Relaxed point defects in Hf3ZrO8 (P-1)

Each is one defect in a periodic cell, named by the atoms that it adds and removes. Nearby atoms may have rearranged, and its site needn't be the most stable one. Unless it was free, the lattice is the bulk crystal's, which may come from another functional.

W in place of one Zr atom (Hf24O64WZr7, charge +1, atomic moments summing to 1 μB), loosely relaxed in HSE06:
96
Lattice="1.7794 10.4583 -0.0022 -9.3587 5.2644 0.0025 -0.8717 -5.2199 10.3862" pbc="T T T"
Hf -0.423 4.14 0.239
Hf -5.564 4.163 0.216
Hf -4.693 9.405 0.205
Hf 0.442 9.373 0.206
O -2.086 0.79 0.897
O -6.322 6.039 0.91
O -1.166 6.011 0.901
O -5.425 11.267 0.891
O -4.453 2.503 1.255
O -4.005 5.138 1.33
O -9.135 5.152 1.325
O -3.634 7.746 1.258
O -8.636 7.77 1.315
O -3.124 10.356 1.327
O -7.806 12.963 1.252
O -8.166 10.314 1.383
O -6.757 3.417 1.695
O -1.624 3.386 1.695
O -0.742 8.625 1.694
O -5.994 8.682 1.703
Hf -0.891 1.529 2.366
Hf -5.125 6.775 2.377
Hf 0.004 6.76 2.376
Hf -4.236 12.009 2.375
Zr -8.455 3.742 2.815
Zr -3.331 3.719 2.813
Zr -2.441 8.958 2.815
W -7.56 8.953 2.855
O -2.571 1.832 3.502
O -1.702 7.056 3.482
O -6.866 7.16 3.463
O -5.934 12.307 3.498
O 0.705 5.304 3.819
O -0.228 0.152 3.873
O -4.908 2.753 3.937
O 0.279 2.787 3.892
O -4.472 5.391 3.854
O -4.043 7.984 3.927
O 1.091 7.954 3.943
O -3.582 10.605 3.865
O -6.439 9.669 4.238
O -7.247 4.508 4.284
O -2.14 4.46 4.309
O -1.254 9.687 4.312
Hf -3.779 1.11 4.976
Hf -8.019 6.348 4.997
Hf -2.89 6.335 4.97
Hf -7.139 11.602 4.979
Hf -1.332 -1.069 5.42
Hf -5.556 4.169 5.411
Hf -0.445 4.159 5.422
Hf -4.65 9.386 5.414
O -7.216 0.789 6.048
O -2.08 0.801 6.085
O -1.172 6.036 6.058
O -6.308 6.053 6.062
O -4.428 2.522 6.45
O -8.676 7.773 6.429
O -3.533 7.762 6.436
O -4.888 -0.11 6.523
O -9.548 2.544 6.455
O -9.107 5.149 6.532
O -3.99 5.13 6.522
O -8.221 10.375 6.511
O -2.508 -1.794 6.91
O -6.762 3.437 6.878
O -1.629 3.434 6.901
O -5.875 8.671 6.862
Zr -6.01 1.549 7.562
Zr -0.883 1.538 7.583
Zr -5.11 6.786 7.568
Zr 0.008 6.765 7.577
Hf -4.202 -1.497 8.025
Hf -8.447 3.742 8.018
Hf -3.331 3.726 8.016
Hf -7.554 8.984 8.011
O -7.709 1.873 8.684
O -2.587 1.859 8.697
O -6.817 7.114 8.681
O -1.702 7.083 8.681
O -5.314 0.146 9.063
O -0.195 0.127 9.084
O -4.889 2.77 9.132
O 0.247 2.761 9.123
O -4.449 5.367 9.068
O 0.694 5.357 9.056
O -3.997 8.004 9.127
O -0.641 -2.48 9.164
O -3.002 -0.761 9.506
O -7.235 4.494 9.47
O -2.127 4.469 9.489
O -6.347 9.726 9.481
Hf -8.883 1.13 10.18
Hf -3.765 1.105 10.173
Hf -2.881 6.337 10.172
Hf -7.986 6.361 10.167

W in place of one Zr atom (Hf24O64WZr7, atomic moments summing to 1.9 μB), loosely relaxed in HSE06:
96
Lattice="1.7794 10.4583 -0.0022 -9.3587 5.2644 0.0025 -0.8717 -5.2199 10.3862" pbc="T T T"
Hf -0.429 4.149 0.233
Hf -5.569 4.168 0.219
Hf -4.702 9.397 0.223
Hf 0.442 9.379 0.211
O -2.089 0.793 0.893
O -6.326 6.045 0.908
O -1.194 6.018 0.897
O -5.423 11.277 0.883
O -4.456 2.501 1.254
O -4.012 5.136 1.328
O -9.136 5.161 1.328
O -3.604 7.736 1.256
O -8.658 7.773 1.282
O -8.216 10.376 1.337
O -3.122 10.356 1.324
O -7.798 12.983 1.25
O -6.752 3.422 1.699
O -1.633 3.391 1.693
O -0.739 8.624 1.693
O -5.918 8.681 1.717
Hf -0.888 1.535 2.381
Hf -5.135 6.797 2.383
Hf 0.011 6.75 2.369
Hf -4.237 12.005 2.372
Zr -8.458 3.738 2.815
Zr -3.337 3.721 2.815
W -7.606 8.932 2.811
Zr -2.439 8.952 2.815
O -2.592 1.821 3.487
O -1.697 7.048 3.479
O -6.849 7.148 3.493
O -5.925 12.318 3.493
O 0.676 5.292 3.82
O -0.233 0.123 3.868
O 0.193 2.729 3.922
O -4.915 2.755 3.94
O -4.473 5.392 3.858
O 1.093 7.938 3.933
O -4.023 7.98 3.931
O -3.566 10.61 3.859
O -7.252 4.504 4.291
O -2.15 4.452 4.314
O -6.382 9.695 4.29
O -1.248 9.678 4.313
Hf -3.781 1.103 4.977
Hf -2.89 6.335 4.971
Hf -8.021 6.36 4.979
Hf -7.122 11.553 4.951
Hf -1.323 -1.085 5.413
Hf -0.43 4.145 5.404
Hf -5.559 4.176 5.409
Hf -4.691 9.395 5.393
O -7.206 0.813 6.063
O -2.075 0.796 6.076
O -1.174 6.032 6.054
O -6.312 6.057 6.068
O -9.546 2.536 6.447
O -4.425 2.523 6.448
O -8.664 7.77 6.443
O -3.536 7.752 6.441
O -4.884 -0.104 6.523
O -9.109 5.144 6.524
O -3.99 5.125 6.521
O -8.224 10.366 6.517
O -2.511 -1.798 6.903
O -6.755 3.447 6.887
O -1.627 3.432 6.896
O -5.859 8.681 6.903
Zr -0.885 1.537 7.573
Zr -6.005 1.552 7.564
Zr -5.114 6.786 7.57
Zr 0.011 6.761 7.562
Hf -4.212 -1.5 8.013
Hf -8.451 3.742 8.012
Hf -3.329 3.728 8.013
Hf -7.555 8.978 8.013
O -7.711 1.872 8.683
O -2.592 1.857 8.688
O -6.825 7.108 8.683
O -1.703 7.08 8.675
O -0.647 -2.477 9.148
O -5.326 0.146 9.061
O -0.204 0.129 9.063
O -4.889 2.774 9.135
O 0.239 2.759 9.129
O -4.441 5.371 9.06
O 0.691 5.359 9.057
O -3.995 8.006 9.133
O -3.011 -0.762 9.495
O -7.247 4.488 9.477
O -2.125 4.467 9.487
O -6.358 9.723 9.493
Hf -8.887 1.137 10.179
Hf -3.772 1.105 10.169
Hf -2.881 6.338 10.168
Hf -8.002 6.356 10.176

W in place of one Zr atom (Hf24O64WZr7, charge -1, atomic moments summing to 1 μB), loosely relaxed in HSE06:
96
Lattice="1.7794 10.4583 -0.0022 -9.3587 5.2644 0.0025 -0.8717 -5.2199 10.3862" pbc="T T T"
Hf -5.567 4.17 0.216
Hf -4.711 9.388 0.244
Hf 0.445 9.382 0.213
Hf -0.414 4.147 0.252
O -2.095 0.785 0.882
O -6.323 6.049 0.893
O -1.201 6.014 0.9
O -5.416 11.285 0.873
O -4.461 2.501 1.247
O -8.67 7.759 1.243
O -4.015 5.136 1.323
O -9.131 5.159 1.324
O -3.578 7.728 1.253
O -8.217 10.403 1.318
O -3.114 10.356 1.318
O -7.79 12.992 1.252
O -6.746 3.429 1.7
O -1.647 3.389 1.685
O -0.734 8.623 1.692
O -5.878 8.686 1.731
Hf -0.876 1.545 2.373
Hf 0.018 6.74 2.367
Hf -5.141 6.817 2.376
Hf -4.231 12.005 2.367
Zr -8.458 3.742 2.815
Zr -3.336 3.72 2.812
W -7.645 8.912 2.847
Zr -2.438 8.948 2.811
O -2.624 1.806 3.457
O -1.697 7.047 3.475
O -6.881 7.108 3.459
O -5.917 12.325 3.482
O 0.658 5.329 3.838
O -0.238 0.099 3.857
O 0.062 2.651 3.938
O -4.922 2.762 3.94
O -4.473 5.394 3.855
O 1.098 7.937 3.927
O -4.019 7.977 3.934
O -3.552 10.614 3.853
O -7.257 4.503 4.297
O -2.145 4.451 4.305
O -6.348 9.716 4.315
O -1.247 9.669 4.314
Hf -7.104 11.548 4.943
Hf -3.778 1.103 4.969
Hf -2.882 6.332 4.968
Hf -8.032 6.38 4.963
Hf -1.313 -1.086 5.402
Hf -0.39 4.134 5.369
Hf -5.562 4.187 5.402
Hf -4.694 9.41 5.388
O -7.184 0.838 6.064
O -2.07 0.797 6.064
O -1.167 6.029 6.051
O -6.306 6.074 6.056
O -9.539 2.541 6.439
O -4.416 2.53 6.443
O -3.526 7.749 6.442
O -4.868 -0.096 6.527
O -9.106 5.15 6.517
O -3.987 5.126 6.513
O -8.646 7.776 6.458
O -8.206 10.369 6.515
O -2.504 -1.797 6.898
O -1.614 3.435 6.886
O -6.742 3.461 6.893
O -5.842 8.692 6.919
Zr -0.879 1.543 7.562
Zr -5.993 1.559 7.565
Zr -5.11 6.788 7.566
Zr 0.016 6.76 7.551
Hf -4.205 -1.499 8.009
Hf -8.45 3.749 8.004
Hf -3.321 3.73 8.005
Hf -7.55 8.976 8.012
O -7.709 1.874 8.674
O -2.588 1.855 8.679
O -6.822 7.103 8.679
O -1.7 7.076 8.665
O -4.43 5.375 9.046
O 0.69 5.359 9.049
O -0.643 -2.468 9.133
O -5.323 0.149 9.059
O -0.204 0.129 9.053
O -4.88 2.775 9.134
O 0.239 2.758 9.132
O -3.988 8.011 9.13
O -3.007 -0.765 9.492
O -7.251 4.485 9.478
O -2.121 4.462 9.481
O -6.357 9.719 9.495
Hf -8.892 1.142 10.17
Hf -3.765 1.101 10.168
Hf -2.879 6.336 10.164
Hf -8.009 6.354 10.18

W in place of one Zr atom (Hf24O64WZr7, charge -2), relaxed in HSE06:
96
Lattice="1.7794 10.4583 -0.0022 -9.3587 5.2644 0.0025 -0.8717 -5.2199 10.3862" pbc="T T T"
Hf -5.569 4.18 0.222
Hf 0.445 9.384 0.224
Hf -0.383 4.155 0.314
Hf -4.723 9.39 0.255
O -2.11 0.767 0.896
O -1.224 6 0.945
O -6.335 6.057 0.898
O -5.41 11.299 0.868
O -4.473 2.498 1.249
O -8.686 7.756 1.226
O -4.027 5.136 1.332
O -9.133 5.169 1.327
O -3.593 7.733 1.266
O -3.121 10.352 1.325
O -8.18 10.47 1.264
O -7.78 13.02 1.257
O -6.746 3.438 1.705
O -1.697 3.358 1.673
O -0.742 8.611 1.692
O -5.909 8.695 1.726
Hf -0.882 1.553 2.378
Hf 0.029 6.735 2.378
Hf -5.18 6.842 2.394
Hf -4.231 12.007 2.366
Zr -3.347 3.722 2.819
Zr -8.459 3.753 2.819
Zr -2.444 8.942 2.818
W -7.733 8.95 2.856
O -2.645 1.794 3.458
O -6.894 7.116 3.487
O -1.702 7.055 3.487
O -5.902 12.339 3.49
O -0.241 0.09 3.859
O -4.931 2.766 3.948
O -4.489 5.407 3.868
O 0.557 5.384 3.917
O 1.106 7.944 3.913
O -4.025 7.989 3.941
O -3.559 10.618 3.862
O -0.001 2.624 3.952
O -7.257 4.509 4.304
O -2.163 4.451 4.311
O -6.355 9.715 4.35
O -1.25 9.668 4.318
Hf -7.106 11.523 4.915
Hf -3.783 1.105 4.975
Hf -2.886 6.331 4.973
Hf -8.036 6.387 4.964
Hf -1.309 -1.091 5.403
Hf -0.379 4.136 5.358
Hf -5.563 4.195 5.411
Hf -4.696 9.417 5.398
O -7.181 0.845 6.079
O -2.076 0.793 6.069
O -1.191 6.028 6.082
O -6.311 6.076 6.072
O -9.544 2.543 6.433
O -4.862 -0.091 6.543
O -4.416 2.531 6.451
O -9.115 5.146 6.518
O -3.992 5.126 6.522
O -8.639 7.776 6.468
O -3.527 7.75 6.45
O -8.205 10.374 6.532
O -2.507 -1.795 6.9
O -1.619 3.429 6.898
O -6.746 3.465 6.897
O -5.839 8.7 6.932
Zr 0.018 6.761 7.547
Zr -0.883 1.545 7.559
Zr -5.993 1.566 7.571
Zr -5.107 6.794 7.569
Hf -4.194 -1.491 8.031
Hf -3.319 3.731 8.012
Hf -8.462 3.755 8.01
Hf -7.554 8.981 8.013
O -7.705 1.884 8.684
O -2.586 1.857 8.698
O -6.813 7.118 8.678
O -1.695 7.084 8.683
O -0.204 0.138 9.04
O -0.641 -2.461 9.132
O -5.326 0.155 9.07
O -4.881 2.784 9.144
O 0.239 2.763 9.138
O -4.425 5.385 9.051
O 0.683 5.363 9.06
O -3.986 8.02 9.138
O -3.003 -0.757 9.511
O -7.248 4.497 9.472
O -2.121 4.463 9.487
O -6.361 9.727 9.498
Hf -3.768 1.097 10.186
Hf -8.903 1.154 10.167
Hf -2.881 6.337 10.168
Hf -8.018 6.368 10.177
